Relaxed crystal structures

Sr5O3 (I4/mmm), relaxed in r2SCAN:
{"group": "I4/mmm", "cell": {"a": 3.753, "c": 27.614}, "sites": [["Sr", "2a", 0, 0, 0], ["Sr", "4e", 0, 0, 0.191], ["Sr", "4e", 0, 0, 0.4089], ["O", "2b", 0, 0, 0.5], ["O", "4e", 0, 0, 0.0923]]}

Sr5O3 (R-3m), relaxed in r2SCAN:
{"group": "R-3m", "cell": {"a": 3.765, "c": 48.034}, "sites": [["O", "3a", 0, 0, 0], ["O", "6c", 0, 0, 0.3944], ["Sr", "3b", 0, 0, 0.5], ["Sr", "6c", 0, 0, 0.0914], ["Sr", "6c", 0, 0, 0.3031]]}

Sr5O3 (Cmcm), relaxed in r2SCAN:
{"group": "Cmcm", "cell": {"a": 4.903, "b": 12.398, "c": 13.488}, "sites": [["O", "4c", 0, 0.1817, 0.25], ["O", "8f", 0, 0.1529, 0.5311], ["Sr", "4c", 0, 0.7153, 0.25], ["Sr", "8f", 0, 0.0334, 0.1195], ["Sr", "8f", 0, 0.32, 0.0727]]}

Sr5O3 (P4/nmm), relaxed in r2SCAN:
{"group": "P4/nmm", "origin": 1, "cell": {"a": 5.121, "c": 84.719}, "sites": [["O", "2a", 0, 0, 0], ["Sr", "2c", 0, 0.5, 0], ["Sr", "4f", 0, 0, 0.0306], ["O", "2c", 0, 0.5, 0.0306], ["O", "2c", 0, 0.5, 0.9694], ["O", "4f", 0, 0, 0.0612], ["Sr", "2c", 0, 0.5, 0.0612], ["Sr", "2c", 0, 0.5, 0.9389], ["Sr", "4f", 0, 0, 0.0917], ["O", "2c", 0, 0.5, 0.0918], ["O", "2c", 0, 0.5, 0.9084], ["O", "4f", 0, 0, 0.1223], ["Sr", "2c", 0, 0.5, 0.1224], ["Sr", "2c", 0, 0.5, 0.8778], ["Sr", "4f", 0, 0, 0.1529], ["O", "2c", 0, 0.5, 0.1534], ["O", "2c", 0, 0.5, 0.8478], ["O", "4f", 0, 0, 0.1837], ["Sr", "2c", 0, 0.5, 0.1836], ["Sr", "2c", 0, 0.5, 0.8168], ["Sr", "4f", 0, 0, 0.2144], ["O", "2c", 0, 0.5, 0.2177], ["O", "2c", 0, 0.5, 0.7888], ["Sr", "2c", 0, 0.5, 0.2475], ["Sr", "2c", 0, 0.5, 0.2996], ["Sr", "2c", 0, 0.5, 0.3529], ["Sr", "2c", 0, 0.5, 0.4064], ["Sr", "2c", 0, 0.5, 0.4598], ["Sr", "2c", 0, 0.5, 0.5134], ["Sr", "2c", 0, 0.5, 0.5669], ["Sr", "2c", 0, 0.5, 0.6205], ["Sr", "2c", 0, 0.5, 0.6734], ["Sr", "2c", 0, 0.5, 0.7273]]}

Sr5O3 (P-3), relaxed in r2SCAN:
{"group": "P-3", "cell": {"a": 7.365, "c": 35.895}, "sites": [["Sr", "1a", 0, 0, 0], ["Sr", "3e", 0.5, 0, 0], ["O", "2d", "1/3", "2/3", 0.0413], ["O", "6g", 0.8333, 0.6666, 0.0413], ["Sr", "2d", "1/3", "2/3", 0.9178], ["Sr", "6g", 0.1667, 0.3335, 0.0824], ["O", "2c", 0, 0, 0.1239], ["O", "6g", 0.5, -0.0001, 0.1239], ["Sr", "2d", "1/3", "2/3", 0.1652], ["Sr", "6g", 0.8327, 0.665, 0.1645], ["O", "2d", "1/3", "2/3", 0.7934], ["O", "6g", 0.1664, 0.332, 0.2067], ["Sr", "2c", 0, 0, 0.2449], ["Sr", "6g", 0.4986, 0.0001, 0.2486], ["Sr", "2c", 0, 0, 0.3519], ["Sr", "2d", "1/3", "2/3", 0.3518], ["Sr", "2d", "1/3", "2/3", 0.6477], ["Sr", "6g", 0.3328, -0.0002, 0.4507]]}

Sr5O3 (Cmcm), relaxed in r2SCAN:
{"group": "Cmcm", "cell": {"a": 5.143, "b": 164.99, "c": 5.143}, "sites": [["O", "4c", 0, 0.0078, 0.25], ["O", "4c", 0, 0.4922, 0.25], ["Sr", "4c", 0, 0.9922, 0.25], ["Sr", "4c", 0, 0.5078, 0.25], ["Sr", "4c", 0, 0.0235, 0.25], ["Sr", "4c", 0, 0.4765, 0.25], ["O", "4c", 0, 0.9765, 0.25], ["O", "4c", 0, 0.5235, 0.25], ["O", "4c", 0, 0.0392, 0.25], ["O", "4c", 0, 0.4608, 0.25], ["Sr", "4c", 0, 0.9609, 0.25], ["Sr", "4c", 0, 0.5391, 0.25], ["Sr", "4c", 0, 0.0548, 0.25], ["Sr", "4c", 0, 0.4452, 0.25], ["O", "4c", 0, 0.9451, 0.25], ["O", "4c", 0, 0.5548, 0.25], ["O", "4c", 0, 0.0705, 0.25], ["O", "4c", 0, 0.4295, 0.25], ["Sr", "4c", 0, 0.9295, 0.25], ["Sr", "4c", 0, 0.5704, 0.25], ["Sr", "4c", 0, 0.0861, 0.25], ["Sr", "4c", 0, 0.4139, 0.25], ["O", "4c", 0, 0.9137, 0.25], ["O", "4c", 0, 0.586, 0.25], ["O", "4c", 0, 0.1021, 0.25], ["O", "4c", 0, 0.3979, 0.25], ["Sr", "4c", 0, 0.8978, 0.25], ["Sr", "4c", 0, 0.6012, 0.25], ["Sr", "4c", 0, 0.1181, 0.25], ["Sr", "4c", 0, 0.3818, 0.25], ["O", "4c", 0, 0.8818, 0.25], ["Sr", "4c", 0, 0.865, 0.25], ["Sr", "4c", 0, 0.6462, 0.25], ["Sr", "4c", 0, 0.8391, 0.25], ["Sr", "4c", 0, 0.6746, 0.25], ["Sr", "4c", 0, 0.8118, 0.25], ["Sr", "4c", 0, 0.7019, 0.25], ["Sr", "4c", 0, 0.7844, 0.25], ["Sr", "4c", 0, 0.7294, 0.25], ["Sr", "4c", 0, 0.7569, 0.25]]}

Sr5O3 (P4/nmm), relaxed in r2SCAN:
{"group": "P4/nmm", "origin": 1, "cell": {"a": 5.157, "c": 81.915}, "sites": [["Sr", "2a", 0, 0, 0], ["O", "2c", 0, 0.5, 0], ["O", "4f", 0, 0, 0.0315], ["Sr", "2c", 0, 0.5, 0.0315], ["Sr", "2c", 0, 0.5, 0.9685], ["Sr", "4f", 0, 0, 0.063], ["O", "2c", 0, 0.5, 0.063], ["O", "2c", 0, 0.5, 0.937], ["O", "4f", 0, 0, 0.0945], ["Sr", "2c", 0, 0.5, 0.0945], ["Sr", "2c", 0, 0.5, 0.9055], ["Sr", "4f", 0, 0, 0.126], ["O", "2c", 0, 0.5, 0.126], ["O", "2c", 0, 0.5, 0.874], ["O", "4f", 0, 0, 0.1575], ["Sr", "2c", 0, 0.5, 0.1575], ["Sr", "2c", 0, 0.5, 0.8425], ["Sr", "4f", 0, 0, 0.1891], ["O", "2c", 0, 0.5, 0.1891], ["O", "2c", 0, 0.5, 0.811], ["O", "4f", 0, 0, 0.2207], ["Sr", "2c", 0, 0.5, 0.2204], ["Sr", "2c", 0, 0.5, 0.7798], ["Sr", "4f", 0, 0, 0.2558], ["Sr", "2c", 0, 0.5, 0.2959], ["Sr", "2c", 0, 0.5, 0.3481], ["Sr", "2c", 0, 0.5, 0.4032], ["Sr", "2c", 0, 0.5, 0.4585], ["Sr", "2c", 0, 0.5, 0.5138], ["Sr", "2c", 0, 0.5, 0.5693], ["Sr", "2c", 0, 0.5, 0.6241], ["Sr", "2c", 0, 0.5, 0.6798]]}

Sr5O3 (Pmmn), relaxed in r2SCAN:
{"group": "Pmmn", "origin": 1, "cell": {"a": 3.792, "b": 5.11, "c": 107.025}, "sites": [["Sr", "2a", 0, 0, 0.0084], ["Sr", "2a", 0, 0, 0.9747], ["Sr", "2a", 0, 0, 0.0422], ["Sr", "2a", 0, 0, 0.9409], ["Sr", "2a", 0, 0, 0.0759], ["Sr", "2a", 0, 0, 0.9072], ["Sr", "2a", 0, 0, 0.1097], ["Sr", "2a", 0, 0, 0.8734], ["Sr", "2a", 0, 0, 0.1434], ["Sr", "2a", 0, 0, 0.8397], ["Sr", "2a", 0, 0, 0.1771], ["Sr", "2a", 0, 0, 0.8059], ["Sr", "2a", 0, 0, 0.2108], ["Sr", "2a", 0, 0, 0.772], ["Sr", "2a", 0, 0, 0.2443], ["Sr", "2a", 0, 0, 0.7372], ["Sr", "2a", 0, 0, 0.2882], ["Sr", "2a", 0, 0, 0.6867], ["Sr", "2a", 0, 0, 0.3382], ["Sr", "2a", 0, 0, 0.6371], ["Sr", "2a", 0, 0, 0.3876], ["Sr", "2a", 0, 0, 0.5874], ["Sr", "2a", 0, 0, 0.4377], ["Sr", "2a", 0, 0, 0.5373], ["Sr", "2a", 0, 0, 0.4876], ["O", "2b", 0, 0.5, 0.0084], ["O", "2b", 0, 0.5, 0.9747], ["O", "2b", 0, 0.5, 0.0422], ["O", "2b", 0, 0.5, 0.9409], ["O", "2b", 0, 0.5, 0.076], ["O", "2b", 0, 0.5, 0.9072], ["O", "2b", 0, 0.5, 0.1097], ["O", "2b", 0, 0.5, 0.8734], ["O", "2b", 0, 0.5, 0.1435], ["O", "2b", 0, 0.5, 0.8396], ["O", "2b", 0, 0.5, 0.1773], ["O", "2b", 0, 0.5, 0.8059], ["O", "2b", 0, 0.5, 0.2111], ["O", "2b", 0, 0.5, 0.7721], ["O", "2b", 0, 0.5, 0.245]]}

Sr5O3 (P21/m), relaxed in r2SCAN:
{"group": "P2_1/m", "cell": {"a": 6.418, "b": 3.723, "c": 52.201, "beta": 90.63}, "sites": [["Sr", "2e", 0.0558, 0.25, 0.2744], ["Sr", "2e", 0.0783, 0.25, 0.4436], ["Sr", "2e", 0.0931, 0.25, 0.6127], ["Sr", "2e", 0.2152, 0.25, 0.7825], ["Sr", "2e", 0.2256, 0.25, 0.8618], ["Sr", "2e", 0.2348, 0.25, 0.9406], ["Sr", "2e", 0.2695, 0.25, 0.0972], ["Sr", "2e", 0.2795, 0.25, 0.1787], ["Sr", "2e", 0.4065, 0.25, 0.3873], ["Sr", "2e", 0.4216, 0.25, 0.5564], ["Sr", "2e", 0.4334, 0.25, 0.7256], ["Sr", "2e", 0.7343, 0.25, 0.331], ["Sr", "2e", 0.7487, 0.25, 0.9821], ["Sr", "2e", 0.75, 0.25, 0.5], ["Sr", "2e", 0.7645, 0.25, 0.6692], ["O", "2e", 0.0705, 0.25, 0.3591], ["O", "2e", 0.0858, 0.25, 0.5282], ["O", "2e", 0.0998, 0.25, 0.6975], ["O", "2e", 0.399, 0.25, 0.3028], ["O", "2e", 0.4141, 0.25, 0.4718], ["O", "2e", 0.4286, 0.25, 0.641], ["O", "2e", 0.7432, 0.25, 0.2492], ["O", "2e", 0.7424, 0.25, 0.4154], ["O", "2e", 0.7573, 0.25, 0.5846]]}

Sr5O3 (P4/nmm), relaxed in r2SCAN:
{"group": "P4/nmm", "origin": 1, "cell": {"a": 5.077, "c": 17.49}, "sites": [["O", "2a", 0, 0, 0], ["Sr", "2c", 0, 0.5, 0.0024], ["Sr", "4f", 0, 0, 0.1506], ["O", "2c", 0, 0.5, 0.1701], ["O", "2c", 0, 0.5, 0.8676], ["Sr", "2c", 0, 0.5, 0.3126], ["Sr", "2c", 0, 0.5, 0.5657]]}
